Relaxed structures: amorphous Si35Ge26S39

A learned potential made each cell by melting and quenching, and DFT then relaxed it at 0 K.

A cell of the glass, with its volume free (26 Ge, 39 S and 35 Si atoms), relaxed in r2SCAN+rVV10:
100
Lattice="13.2187 0 0 0 13.2187 0 0 0 13.2187" pbc="T T T"
Si 0.907 3.062 0.035
Ge 5.925 4.331 0.18
S 8.972 2.9 0.263
S 12.114 3.613 0.623
S 8.807 9.843 0.609
Si 4.572 10.338 0.83
Ge 8.085 5.328 1.003
Si 12.471 5.672 0.995
S 2.373 10.321 0.988
Si 10.953 13.183 0.957
Si 10.629 10.876 1.087
S 10.836 7.03 1.25
S 4.905 8.183 1.216
Si 6.869 0.434 1.423
Si 9.087 1.191 1.631
Ge 2.472 7.9 1.772
S 3.112 0.525 2.02
Si 1.768 2.282 2.07
Si 4.929 4.138 2.31
Ge 6.071 11.511 2.311
Si 7.763 9.804 2.494
Ge 1.616 11.967 2.518
Si 12.691 13.178 2.588
Ge 6.068 2.123 2.979
S 2.847 3.911 3.023
S 0.045 5.833 3.023
Si 6.284 7.984 2.976
Ge 6.687 5.576 3.164
Si 11.578 7.129 3.253
Si 10.959 10.488 3.368
S 0.25 1.737 3.519
S 9.691 1.871 3.547
S 12.453 9.008 3.805
Ge 4.305 0.902 4.111
Si 2.837 8.568 4.154
S 9.022 10.147 4.213
S 11.786 12.233 4.303
Si 2.598 10.894 4.419
Ge 4.817 11.782 4.391
S 9.936 6.633 4.507
Si 7.843 2.036 4.635
Ge 5.067 8.457 5.011
Ge 6.777 5.173 5.612
S 7.434 0.162 5.668
Ge 1.718 7.28 5.838
Ge 3.507 2.302 5.935
S 2.857 5.341 6.152
Ge 1.292 3.485 6.305
Si 8.411 3.598 6.31
Ge 5.666 10.494 6.323
S 1.853 11.628 6.29
S 10.571 3.778 6.362
Si 10.582 5.904 6.471
Si 6.16 7.179 6.714
Ge 4.924 4.066 6.919
Ge 12.817 6.643 6.999
Si 3.443 10.563 7.349
S 12.114 8.774 7.444
Si 6.387 0.753 7.499
S 4.275 0.799 7.557
S 10.029 11.423 7.641
S 2.14 8.725 7.67
Ge 7.633 8.884 7.694
Si 7.829 2.432 8.252
Ge 9.171 6.895 8.266
Ge 4.913 6.75 8.72
Ge 1.487 3.582 8.825
S 9.595 1.337 8.889
S 6.751 12.415 8.925
Si 8.858 12.563 9.012
Si 0.635 5.857 9.063
Si 2.622 7.265 9.238
Si 10.936 8.283 9.16
S 3.435 11.295 9.352
Si 10.705 10.583 9.497
S 0.225 1.907 9.766
Si 6.274 8.432 9.779
S 12.703 11.36 9.775
Si 5.225 4.824 10.046
Ge 7.333 3.731 10.143
Si 8.699 5.736 10.341
Si 4.412 9.708 10.468
Ge 3.099 3.938 10.634
Ge 12.129 6.62 10.575
S 9.24 11.424 10.795
S 2.764 8.406 11.076
S 10.606 5.051 11.155
S 3.425 1.845 11.455
Si 1.315 1.513 11.552
Ge 7.385 7.349 11.778
Si 12.655 11.986 11.785
S 5.387 6.004 11.94
S 5.128 10.929 12.123
S 1.421 12.651 12.15
S 11.4 0.47 12.164
Si 7.134 2.627 12.292
S 6.572 0.574 12.5
S 0.389 6.525 12.583
Ge 2.323 5.054 12.841
S 12.197 10.228 12.989

A cell of the glass, with its volume free (26 Ge, 39 S and 35 Si atoms), relaxed in r2SCAN+rVV10:
100
Lattice="13.1945 0 0 0 13.1945 0 0 0 13.1945" pbc="T T T"
Si 6.341 1.655 0.087
Si 12.034 12.397 0.179
Ge 12.262 3.871 0.329
Si 5.684 7.48 0.35
Ge 2.92 3.475 0.363
S 8.855 6.158 0.439
Si 1.64 1.504 0.531
Si 3.338 8.16 0.573
Si 1.163 4.933 0.894
S 5.486 11.281 0.863
Si 4.807 0.096 0.951
S 0.558 11.375 0.962
Ge 6.509 3.607 1.48
Ge 8.195 9.465 1.746
S 11.108 2.646 1.886
Si 8.63 13.105 1.931
Si 12.236 8.001 1.996
Ge 10.717 12.074 2.156
S 6.588 7.925 2.257
S 2.733 9.158 2.417
Si 7.049 11.438 2.357
Ge 10.534 9.615 2.53
Ge 4.291 3.744 2.552
S 11.593 6.012 2.551
S 1.278 1.463 2.659
S 3.844 6.021 2.808
S 4.345 0.769 2.878
Si 1.704 5.748 3.028
Ge 9.258 6.177 2.982
Ge 8.129 3.763 3.328
Si 1.049 8.049 3.252
Si 12.48 1.865 3.353
Ge 8.446 1.34 3.877
Si 11.536 13.049 4.181
Ge 6.137 0.518 4.347
S 6.288 11.443 4.32
S 0.1 11.821 4.527
Si 1.426 4.207 4.81
S 10.519 9.354 4.789
S 6.48 4.266 4.864
S 12.742 3.168 5.035
Ge 3.735 3.318 5.121
S 0.839 8.674 5.312
Si 12.407 10.096 5.405
Ge 9.924 0.67 5.908
Si 4.565 1.154 6.039
S 3.308 12.676 5.997
S 9.126 5.734 6.108
S 1.451 5.523 6.499
S 4.501 7.085 6.513
S 8.755 11.848 6.469
Ge 7.924 3.733 6.68
Si 3.522 5.14 6.854
S 11.862 6.972 7.516
S 12.091 10.562 7.501
Ge 1.691 13.128 7.563
S 5.86 1.394 7.754
S 2.029 2.3 7.841
Si 9.995 10.904 7.84
Si 10.118 5.844 7.928
Si 5.81 7.161 8.177
S 6.654 9.093 8.231
Ge 6.51 4.889 8.566
S 10.604 3.96 8.816
Ge 8.879 9.001 8.949
Si 4.135 4.696 9.112
S 1.248 8.242 9.311
S 8.944 6.792 9.415
Si 12.786 6.892 9.42
S 10.015 0.944 9.499
Si 5.297 0.491 9.63
S 3.201 13.02 9.72
Si 2.16 1.768 9.896
Si 9.924 12.073 9.909
S 0.73 5.134 9.989
S 4.234 6.669 10.112
S 6.085 11.802 10.218
S 0.1 1.438 10.379
Si 2.085 6.742 10.558
S 0.298 11.101 10.664
Ge 9.52 3.897 10.824
Ge 7.1 4.309 10.851
Ge 5.694 2.297 11.138
Ge 3.507 3.339 11.076
Si 11.493 7.349 11.338
Ge 10.045 9.211 11.25
Si 11.472 11.219 11.402
Ge 8.017 11.869 11.425
Ge 10.129 1.684 11.65
S 6.443 8.59 11.847
S 3.092 9.704 12.192
Ge 10.619 5.367 12.347
Si 1.004 10.152 12.444
Si 12.678 1.496 12.468
Si 8.124 9.704 12.543
Si 8.358 0.553 12.913
Si 1.719 6.775 12.857
Ge 13.017 8.164 12.934
S 2.954 13.166 13.016
Si 6.815 5.371 13.069

A cell of the glass, with its volume free (26 Ge, 39 S and 35 Si atoms), relaxed in r2SCAN+rVV10:
100
Lattice="13.4152 0 0 0 13.4152 0 0 0 13.4152" pbc="T T T"
Ge 9.261 0.974 0.016
S 10.891 9.857 0.126
S 3.429 0.512 0.476
S 5.99 2.421 0.555
Si 8.398 5.113 0.653
S 12.648 1.876 0.753
S 0.51 5.522 0.804
Ge 8.246 12.33 0.874
Si 11.267 0.242 1.015
Si 2.491 4.743 1.067
S 2.922 9.929 1.055
Ge 7.62 8.989 1.247
Si 1.107 11.126 1.175
Ge 8.114 2.762 1.324
S 3.978 6.142 1.73
Si 9.488 10.434 1.665
Si 5.097 0.901 1.756
Ge 1.941 13.174 1.997
Si 8.655 6.976 2.071
S 10.721 7.436 2.498
Si 6.556 12.569 2.512
Ge 0.439 1.584 2.641
Ge 2.266 3.222 2.878
Ge 6.099 10.138 2.921
Si 13.235 10.255 2.988
S 0.522 8.187 3.064
Si 3.671 9.959 3.092
Ge 10.59 13.185 3.368
S 11.638 4.387 3.477
Ge 4.286 2.117 3.637
Ge 10.919 10.73 3.59
Si 7.948 2.495 3.732
Si 3.498 6.226 3.825
Ge 3.022 12.101 3.873
Si 8.172 0.127 4.031
Si 7.709 6.727 4.132
Si 11.149 6.319 4.255
Si 2.366 8.256 4.257
Ge 12.187 1.324 4.429
S 2.017 4.815 4.493
Si 5.973 3.456 4.683
Si 5.643 5.832 4.808
Ge 0.877 11.44 4.768
Ge 9.848 3.436 4.942
S 6.777 10.228 5.184
Ge 3.787 0.431 5.307
S 9.295 5.744 5.39
Si 0.16 0.012 5.724
Ge 12.184 3.472 5.741
Si 7.391 8.261 5.855
Ge 10.982 9.757 5.867
Ge 12.33 7.571 5.967
Ge 7.645 12.59 6.26
S 1.869 1.206 6.364
Si 1.225 8.18 6.403
S 5.825 6.955 6.683
S 3.571 10.573 6.741
Si 6.152 2.573 6.836
Si 5.58 0.293 6.855
Si 1.381 10.443 6.853
S 10.827 11.851 7.242
Ge 9.23 8.73 7.342
S 8.198 2.973 7.45
Si 12.668 12.829 7.72
S 0.997 3.942 8
Si 11.093 7.192 7.977
S 2.156 7.255 8.096
S 5.125 3.709 8.354
Ge 8.904 12.573 8.43
Si 4.28 11.214 8.608
S 0.621 11.419 8.612
S 10.978 5.129 8.667
S 12.364 1.207 8.758
S 4.763 13.284 8.8
Ge 1.257 1.797 8.922
Si 7.129 3.982 9.018
S 6.021 9.936 8.983
Si 13.052 4.928 9.266
Ge 8.431 10.149 9.342
S 12.232 8.405 9.382
Si 0.503 7.072 9.471
S 7.601 5.995 9.554
S 3.136 10.505 10.246
S 7.644 2.986 10.801
Si 5.106 10.112 11.006
S 11.105 12.302 11.048
Ge 8.954 13.193 11.118
S 13.031 4.03 11.215
Si 7.961 5.009 11.417
S 1.429 7.193 11.384
S 5.536 8.341 11.92
Ge 7.878 8.894 12.026
S 5.589 11.929 11.96
Si 1.076 5.24 12.191
Si 7.652 11.367 12.19
S 9.814 5.234 12.439
S 2.929 4.185 12.48
S 0.392 11.279 12.591
S 6.592 5.501 12.956
Si 11.737 11.763 13.001

A cell of the glass, with its volume free (26 Ge, 39 S and 35 Si atoms), relaxed in r2SCAN+rVV10:
100
Lattice="13.3651 0 0 0 13.3651 0 0 0 13.3651" pbc="T T T"
Ge 0.729 10.868 0.434
S 0.059 13.275 0.358
S 7.79 4.388 0.467
S 2.064 7.146 0.809
Si 5.939 5.346 0.948
S 8.304 9.122 0.888
S 4.053 1.232 0.997
Si 5.001 9.49 1.008
Ge 11.995 9.712 1.322
S 11.36 2.107 1.965
Ge 5.699 7.421 2.083
S 10.616 11.422 2.091
Si 12.936 0.749 2.319
S 7.152 0.634 2.414
S 4.588 11.048 2.392
Ge 2.335 11.533 2.401
Si 3.366 6.854 2.487
Si 2.765 0.572 2.585
Si 5.277 1.616 2.692
S 1.197 2.019 2.75
Ge 5.297 4.015 2.9
S 3.04 4.696 3.091
S 8.848 3.533 3.514
Ge 12.872 9.195 3.535
Si 10.665 2.462 3.947
S 12.001 5.403 3.873
Si 11.608 11.17 3.934
Si 8.097 1.592 4.048
S 13.014 12.865 4.044
S 4.039 0.885 4.273
Si 6.653 7.321 4.334
S 8.819 7.478 4.316
Ge 1.672 10.072 4.275
Ge 3.144 8.164 4.443
S 9.876 0.655 4.712
Ge 6.144 5.018 5.007
Ge 12.744 7.244 4.952
Si 11.646 3.987 5.443
Ge 2.202 4.585 5.43
S 6.824 1.646 5.704
Si 1.62 6.867 5.695
S 10.448 11.14 5.715
Ge 5.287 8.732 5.815
S 4.431 10.952 5.909
Si 9.371 6.876 6.335
Ge 7.531 3.664 6.533
Si 4.277 4.952 6.492
Ge 0.275 3.544 6.724
Ge 0.892 10.202 6.717
Si 11.443 7.766 6.864
Ge 9.824 4.588 6.994
Si 11.793 10.082 7.003
S 7.157 9.609 7.091
S 0.231 1.369 7.343
Ge 4.698 7.069 7.495
Si 7.936 7.826 7.844
Ge 1.459 8.026 7.793
S 3.908 0.387 7.886
Si 3.899 11.601 7.854
S 4.26 3.7 8.288
S 1.78 11.54 8.276
S 10.268 0.93 8.417
S 6.578 6.282 8.513
S 7.054 12.528 8.548
Si 6.473 3.03 8.593
Si 12.839 7.051 8.61
S 11.176 10.971 8.846
Si 5.737 0.812 8.888
Ge 0.349 4.791 8.896
Si 12.221 1.394 9.014
Si 3.288 7.43 9.319
Ge 10.007 4.48 9.564
Ge 5.585 11.067 9.581
Ge 2.758 5.102 9.677
Si 8.674 8.273 9.962
Si 12.175 3.456 10.127
Si 10.756 9.355 10.147
Ge 8.13 2.997 10.331
S 13.106 0.028 10.45
Ge 8.986 0.476 10.444
S 12.44 8.034 10.482
Si 6.578 9.172 10.809
S 5.35 1.142 10.993
Si 9.148 6.282 11.063
Si 4.654 7.771 11.246
Si 5.155 12.439 11.515
Ge 1.863 10.462 11.582
S 3.412 4.344 11.689
Si 7.408 4.802 11.743
S 10.46 10.472 11.931
Si 5.154 5.575 12.042
Si 12.251 1.027 12.113
S 12.866 3.114 12.136
S 3.259 12.182 12.411
S 10.248 0.858 12.49
S 10.418 6.756 12.807
S 6.886 12.198 12.817
Ge 3.215 8.774 12.97
Si 6.819 10.065 12.982
Si 10.196 8.819 13.291

A cell of the glass, with its volume free (26 Ge, 39 S and 35 Si atoms), relaxed in r2SCAN+rVV10:
100
Lattice="13.4223 0 0 0 13.4223 0 0 0 13.4223" pbc="T T T"
Si 3.043 2.549 0.144
Si 11.724 6.385 0.1
S 4.23 11.541 0.105
S 7.66 11.903 0.091
S 7.13 6.639 0.216
S 3.612 4.674 0.387
Ge 12.139 2.399 0.591
Ge 9.548 1.566 0.867
Ge 5.21 1.739 0.95
Si 1.615 5.285 1.048
Si 5.806 12.707 1.004
Si 0.403 11.673 1.078
S 9.174 4.015 1.422
Si 11.356 4.5 1.368
Ge 1.014 2.915 1.451
S 11.044 7.88 1.554
S 1.436 9.885 1.616
Si 2.992 11.314 1.834
S 11.864 11.894 1.816
S 1.816 13.118 1.792
Ge 5.835 9.446 2.251
S 2.046 6.683 2.649
Ge 7.718 1.761 2.935
Ge 6.196 11.75 3.219
Ge 4.36 2.373 3.316
S 11.961 4.946 3.371
S 9.336 10.213 3.406
S 4.889 4.621 3.529
Si 11.273 6.97 3.465
Si 1.917 2.447 3.61
S 4.036 10.837 3.606
S 11.676 1.199 3.825
S 6.594 7.95 3.813
Si 12.063 12.52 3.899
Si 3.022 5.588 4.159
S 8.854 3.123 4.448
S 12.739 8.113 4.507
Si 8.398 8.694 4.563
Ge 6.874 0.199 4.731
S 9.571 6.873 4.773
S 0.501 12.029 4.787
S 1.666 4.106 4.982
Ge 10.25 11.472 5.079
Ge 1.449 0.643 5.215
Si 10.175 1.741 5.351
Si 4.888 1.432 5.499
S 3.752 6.907 5.573
Ge 5.569 5.419 5.833
S 3.47 13.29 5.948
Ge 8.868 13.231 6.061
Si 11.917 8.358 6.46
S 8.099 9.422 6.548
Si 10.186 9.885 6.856
Ge 4.457 3.411 6.957
Ge 11.645 2.579 7.073
S 0.344 9.368 7.105
Ge 0.453 1.517 7.25
Si 2.214 3.021 7.982
Si 11.347 6.848 8.175
S 7.912 3.736 8.387
Ge 12.046 4.623 8.37
S 1.981 6.611 8.363
Ge 1.789 11.33 8.353
S 9.212 6.968 8.532
Ge 9.108 12.965 8.504
Si 5.96 3.04 8.796
Ge 10.68 1.309 8.881
Si 0.95 4.822 8.942
Si 0.812 8.296 8.913
S 5.771 0.928 8.968
Si 10.147 10.871 8.995
Si 0.791 0.19 9.33
S 12.225 11.193 9.491
S 2.564 1.651 9.748
S 12.392 7.72 9.869
S 1.946 9.689 10.021
Si 7.361 0.051 10.086
Ge 9.221 2.834 10.058
S 6.181 11.705 10.341
Si 12.32 1.001 10.533
Si 10.979 4.299 10.548
S 5.148 6.213 10.566
Si 8.905 7.453 10.616
Ge 5.126 3.939 10.853
Si 9.313 9.755 10.961
Ge 0.903 4.574 11.315
Si 2.847 3.195 11.379
Si 6.726 7.21 11.592
Si 11.998 11.461 11.603
Si 12.546 3.014 11.707
Si 7.249 10.622 11.803
Ge 8.197 1.523 11.895
Si 10.058 5.909 11.92
S 11.007 13.279 11.895
S 5.762 9.081 11.973
S 0.543 11.681 12.36
S 10.87 9.888 12.453
Ge 6.552 3.125 12.694
Ge 0.654 6.678 12.708
Si 8.224 4.878 13.097

A cell of the glass, with its volume free (26 Ge, 39 S and 35 Si atoms), relaxed in r2SCAN+rVV10:
100
Lattice="13.5904 0 0 0 13.5904 0 0 0 13.5904" pbc="T T T"
Si 9.124 2.121 0.22
S 0.986 5.868 0.242
Ge 5.667 2.861 0.273
S 7.755 3.731 0.55
Si 4.163 10.756 0.647
Si 10.551 11.589 0.602
Si 8.278 11.959 0.813
Si 12.009 13.409 0.877
S 2.204 1.217 0.956
S 7.483 8.338 1.071
Ge 9.736 7.94 1.183
Si 12.493 3.536 1.373
Ge 13.362 9.051 1.428
S 3.737 8.95 1.7
Si 1.183 10.977 1.665
Ge 10.942 1.786 1.847
Ge 11.12 9.776 2.031
Si 0.972 2.508 2.181
S 9.822 5.949 2.166
Ge 2.248 6.42 2.247
Ge 4.952 12.269 2.29
Si 4.55 3.029 2.443
S 13.398 12.586 2.439
Ge 3.83 0.789 2.573
Ge 11.99 5.504 2.833
Si 2.46 4.147 2.913
Si 7.221 12.198 2.891
Ge 0.109 7.306 3.146
Si 2.462 9.849 3.273
S 7.761 0.558 3.447
S 6.215 3.56 3.66
Ge 0.598 0.825 3.947
Si 4.12 11.108 4.224
Ge 10.702 1.582 4.325
Ge 9.645 13.001 4.331
Ge 10.704 10.595 4.437
S 8.795 9.236 4.598
Si 2.826 0.467 4.718
Si 7.299 10.692 4.778
S 5.463 9.599 4.928
Ge 9.191 3.501 4.954
Ge 1.325 8.478 5.035
Ge 11.37 4.756 5.138
Si 1.982 4.129 5.187
S 0.087 10.472 5.397
Si 5.456 3.121 5.624
Ge 12.688 1.324 5.789
S 3.514 12.389 5.836
S 11.071 6.846 6.009
Ge 3.23 2.358 6.114
Ge 13.381 3.673 6.097
S 5.797 5.007 6.544
Si 8.961 12.961 6.631
S 6.37 1.542 6.746
Ge 8.568 1.8 6.72
S 2.402 5.744 6.715
S 7.219 11.729 6.695
Si 13.232 10.388 7.461
Si 12.571 0.008 7.902
Si 4.136 4.819 7.865
S 11.124 10.283 7.917
Si 10.864 6.418 8.071
Ge 1.114 4.21 8.165
Si 10.577 12.358 8.197
S 0.599 8.663 8.32
S 0.512 12.164 8.332
S 10.815 4.309 8.536
Ge 3.182 2.669 8.658
S 9.072 7.371 8.78
Si 12.783 7.263 9.19
S 4.73 6.306 9.301
S 12.8 1.552 9.414
S 7.372 3.575 9.73
S 0.402 5.604 9.812
Ge 9.492 4.201 10.383
Si 6.08 5.114 10.49
Si 10.117 12.858 10.492
Si 8.984 6.481 10.721
S 8.1 13.517 10.888
Si 11.67 0.913 11.148
Si 12.257 8.193 11.301
S 12.498 10.339 11.28
S 2.735 4.139 11.585
S 7.079 6.667 11.565
S 8.909 9.66 11.631
S 2.323 8.008 11.728
Si 10.599 11.097 11.923
Si 10.593 2.804 12.083
Si 4.765 4.319 12.225
Ge 10.166 7.734 12.328
Si 2.678 6.074 12.516
S 13.113 0.193 12.633
S 5.476 10.29 12.552
S 12.172 4.092 12.852
Ge 0.379 7.928 12.933
Si 7.851 0.258 13.047
S 5.77 0.731 13.115
Si 7.442 10.039 13.409
S 2.269 11.477 13.446
S 4.546 6.065 13.498
